Relaxed structures: Im-3m Fe(110) on R-3m B6As(01-12)

11 cells of Fe(110) on 2 of B6As(01-12), with [3-3-1] along [2-1-10]; the film is strained by +4.7% and −1.9% in the plane and −1.5% along its normal. The learned potential PET-MAD placed the film on the substrate, for up to three pairs of terminations. DFT then relaxed up to 6 Å on each side of the interface, with the rest of the substrate held and the rest of the film rigid, and the same atoms of each slab alone.

The interface (As20B120Fe66), relaxed in r2SCAN+rVV10:
206
Lattice="0 6.13 0 -10.6216 0 0 0 0 43.2" pbc="T T F"
B -6.945 3.069 6.552
B -1.634 3.069 6.552
B -5.553 2.263 6.657
B -0.242 2.263 6.657
B -5.552 3.874 6.66
B -0.242 3.874 6.66
As -8.076 6.129 6.717
As -2.765 6.129 6.717
B -7.005 1.594 7.41
B -1.694 1.594 7.41
B -7.004 4.538 7.413
B -1.693 4.538 7.413
B -9.706 3.068 7.734
B -4.395 3.068 7.734
B -7.994 3.066 7.916
B -2.683 3.066 7.916
B -5.413 1.631 8.226
B -0.102 1.631 8.226
B -5.414 4.504 8.229
B -0.103 4.504 8.229
As -9.653 0.002 8.566
As -4.343 0.002 8.566
B -6.888 2.108 9.136
B -1.577 2.108 9.136
B -6.89 4.021 9.139
B -1.58 4.021 9.139
B -5.394 3.066 9.224
B -0.084 3.066 9.224
B -8.758 0 10.343
B -3.447 0 10.343
B -7.274 0.954 10.411
B -1.963 0.954 10.411
B -7.275 5.176 10.411
B -1.964 5.176 10.411
As -9.727 3.064 10.965
As -4.416 3.064 10.965
B -8.738 1.383 11.376
B -3.427 1.383 11.376
B -8.738 4.747 11.376
B -3.427 4.747 11.376
B -6.177 0 11.629
B -0.866 0 11.629
B -9.739 0 11.871
B -4.428 0 11.871
B -7.178 1.383 12.124
B -1.868 1.383 12.124
B -7.178 4.747 12.124
B -1.868 4.747 12.124
As -6.193 3.065 12.545
As -0.882 3.065 12.545
B -8.643 0.949 13.097
B -3.332 0.949 13.097
B -8.643 5.18 13.097
B -3.332 5.18 13.097
B -7.142 0 13.162
B -1.831 0 13.162
B -10.547 3.065 14.296
B -5.237 3.065 14.296
B -9.046 2.115 14.361
B -3.735 2.115 14.361
B -9.046 4.014 14.361
B -3.735 4.014 14.361
As -6.185 0 14.912
As -0.875 0 14.912
B -10.511 1.682 15.334
B -5.2 1.682 15.334
B -10.511 4.448 15.334
B -5.2 4.448 15.334
B -7.95 3.065 15.587
B -2.639 3.065 15.587
B -6.201 3.065 15.829
B -0.89 3.065 15.829
B -8.951 1.682 16.082
B -3.641 1.682 16.082
B -8.951 4.448 16.082
B -3.641 4.448 16.082
As -7.966 0 16.504
As -2.655 0 16.504
B -10.416 2.115 17.055
B -5.105 2.115 17.055
B -8.914 3.065 17.12
B -3.604 3.065 17.12
B -10.416 4.014 17.055
B -5.105 4.014 17.055
B -7.01 0 18.254
B -1.699 0 18.254
B -5.508 0.949 18.319
B -0.198 0.949 18.319
B -5.508 5.18 18.319
B -0.198 5.18 18.319
As -7.958 3.065 18.87
As -2.648 3.065 18.87
B -6.973 1.383 19.292
B -1.662 1.383 19.292
B -6.973 4.747 19.292
B -1.662 4.747 19.292
B -9.723 0 19.545
B -4.412 0 19.545
B -7.974 0 19.787
B -2.663 0 19.787
B -5.414 1.383 20.04
B -0.103 1.383 20.04
B -5.414 4.747 20.04
B -0.103 4.747 20.04
As -9.736 3.063 20.443
As -4.424 3.065 20.46
B -6.872 0.943 21.01
B -1.568 0.957 21.02
B -6.871 5.176 21.027
B -1.573 5.188 21.003
B -5.373 0.005 21.081
B -0.076 6.126 21.074
B -8.77 3.039 22.176
B -3.473 3.086 22.215
B -7.268 2.088 22.283
B -1.974 2.127 22.3
B -7.281 3.996 22.305
B -1.97 4.053 22.276
As -4.438 0.037 22.842
As -9.739 6.093 22.807
B -8.747 1.623 23.185
B -8.765 4.414 23.235
B -3.432 4.508 23.221
B -3.433 1.701 23.29
B -0.881 3.108 23.483
B -9.777 3.029 23.642
B -6.203 3.04 23.55
B -4.449 3.103 23.707
B -7.193 1.606 23.997
B -1.855 1.729 24.038
B -1.86 4.535 23.992
B -7.233 4.402 24.052
As -6.18 6.044 24.545
As -0.783 0.059 24.572
B -8.72 2.061 24.836
B -8.764 3.846 24.915
B -3.366 4.044 24.884
B -3.335 2.266 24.957
B -7.209 2.966 25.117
B -1.797 3.165 25.056
Fe -9.705 0.279 26.502
Fe -0.067 4.072 26.535
Fe -7.771 4.718 26.642
Fe -4.875 5.24 26.575
Fe -6.855 0.884 26.693
Fe -4.042 1.303 26.747
Fe -1.13 1.808 26.652
Fe -2.191 5.685 26.695
Fe -8.778 2.525 26.799
Fe -5.837 3.045 26.771
Fe -3.052 3.444 26.826
Fe -8.349 0.509 28.64
Fe -9.308 4.418 28.634
Fe -0.601 6.054 28.608
Fe -5.44 1.045 28.72
Fe -2.526 1.574 28.707
Fe -10.279 2.159 28.668
Fe -7.357 2.747 28.72
Fe -4.483 3.266 28.742
Fe -1.54 3.824 28.669
Fe -6.396 4.972 28.662
Fe -3.52 5.489 28.682
Fe -9.787 0.214 30.647
Fe -6.899 0.772 30.674
Fe -3.985 1.322 30.687
Fe -1.079 1.881 30.67
Fe -8.83 2.445 30.669
Fe -5.925 3.002 30.694
Fe -3.008 3.549 30.681
Fe -0.118 4.12 30.662
Fe -7.862 4.675 30.658
Fe -4.957 5.227 30.675
Fe -2.044 5.78 30.663
Fe -8.334 0.49 32.65
Fe -5.437 1.048 32.65
Fe -2.54 1.605 32.65
Fe -10.265 2.162 32.65
Fe -7.368 2.72 32.65
Fe -4.471 3.277 32.65
Fe -1.574 3.834 32.65
Fe -9.299 4.391 32.65
Fe -6.402 4.949 32.65
Fe -3.506 5.506 32.65
Fe -0.609 6.063 32.65
Fe -9.782 0.212 34.638
Fe -6.885 0.769 34.638
Fe -3.988 1.326 34.638
Fe -1.092 1.884 34.638
Fe -8.816 2.441 34.638
Fe -5.92 2.998 34.638
Fe -3.023 3.555 34.638
Fe -0.126 4.113 34.638
Fe -7.851 4.67 34.638
Fe -4.954 5.227 34.638
Fe -2.057 5.785 34.638
Fe -8.334 0.49 36.626
Fe -5.437 1.048 36.626
Fe -2.54 1.605 36.626
Fe -10.265 2.162 36.626
Fe -7.368 2.72 36.626
Fe -4.471 3.277 36.626
Fe -1.574 3.834 36.626
Fe -9.299 4.391 36.626
Fe -6.402 4.949 36.626
Fe -3.506 5.506 36.626
Fe -0.609 6.063 36.626

The strained slab of Im-3m Fe(110) alone (Fe66), relaxed in r2SCAN+rVV10:
66
Lattice="0 6.13 0 -10.6216 0 0 0 0 23.04" pbc="T T F"
Fe -9.786 0.22 6.593
Fe -6.889 0.778 6.593
Fe -3.992 1.335 6.593
Fe -1.095 1.892 6.593
Fe -8.82 2.449 6.593
Fe -5.923 3.007 6.593
Fe -3.027 3.564 6.593
Fe -0.13 4.121 6.593
Fe -7.855 4.679 6.593
Fe -4.958 5.236 6.593
Fe -2.061 5.793 6.593
Fe -8.338 0.499 8.539
Fe -5.441 1.056 8.539
Fe -2.544 1.613 8.539
Fe -10.269 2.171 8.539
Fe -7.372 2.728 8.539
Fe -4.475 3.285 8.539
Fe -1.578 3.843 8.539
Fe -9.303 4.4 8.539
Fe -6.406 4.957 8.539
Fe -3.51 5.514 8.539
Fe -0.613 6.072 8.539
Fe -9.786 0.22 10.536
Fe -6.889 0.778 10.536
Fe -3.992 1.335 10.536
Fe -1.096 1.892 10.536
Fe -8.82 2.45 10.536
Fe -5.924 3.007 10.536
Fe -3.027 3.564 10.536
Fe -0.13 4.121 10.536
Fe -7.855 4.679 10.536
Fe -4.958 5.236 10.536
Fe -2.061 5.793 10.536
Fe -8.338 0.499 12.514
Fe -5.441 1.056 12.514
Fe -2.544 1.613 12.514
Fe -10.269 2.171 12.514
Fe -7.372 2.728 12.514
Fe -4.475 3.285 12.514
Fe -1.578 3.843 12.514
Fe -9.303 4.4 12.514
Fe -6.406 4.957 12.514
Fe -3.51 5.514 12.514
Fe -0.613 6.072 12.514
Fe -9.786 0.22 14.502
Fe -6.889 0.778 14.502
Fe -3.992 1.335 14.502
Fe -1.096 1.892 14.502
Fe -8.82 2.449 14.502
Fe -5.924 3.007 14.502
Fe -3.027 3.564 14.502
Fe -0.13 4.121 14.502
Fe -7.855 4.679 14.502
Fe -4.958 5.236 14.502
Fe -2.061 5.793 14.502
Fe -8.338 0.499 16.489
Fe -5.441 1.056 16.489
Fe -2.544 1.613 16.489
Fe -10.269 2.171 16.489
Fe -7.372 2.728 16.489
Fe -4.475 3.285 16.489
Fe -1.578 3.843 16.489
Fe -9.303 4.4 16.489
Fe -6.406 4.957 16.489
Fe -3.51 5.514 16.489
Fe -0.613 6.072 16.489
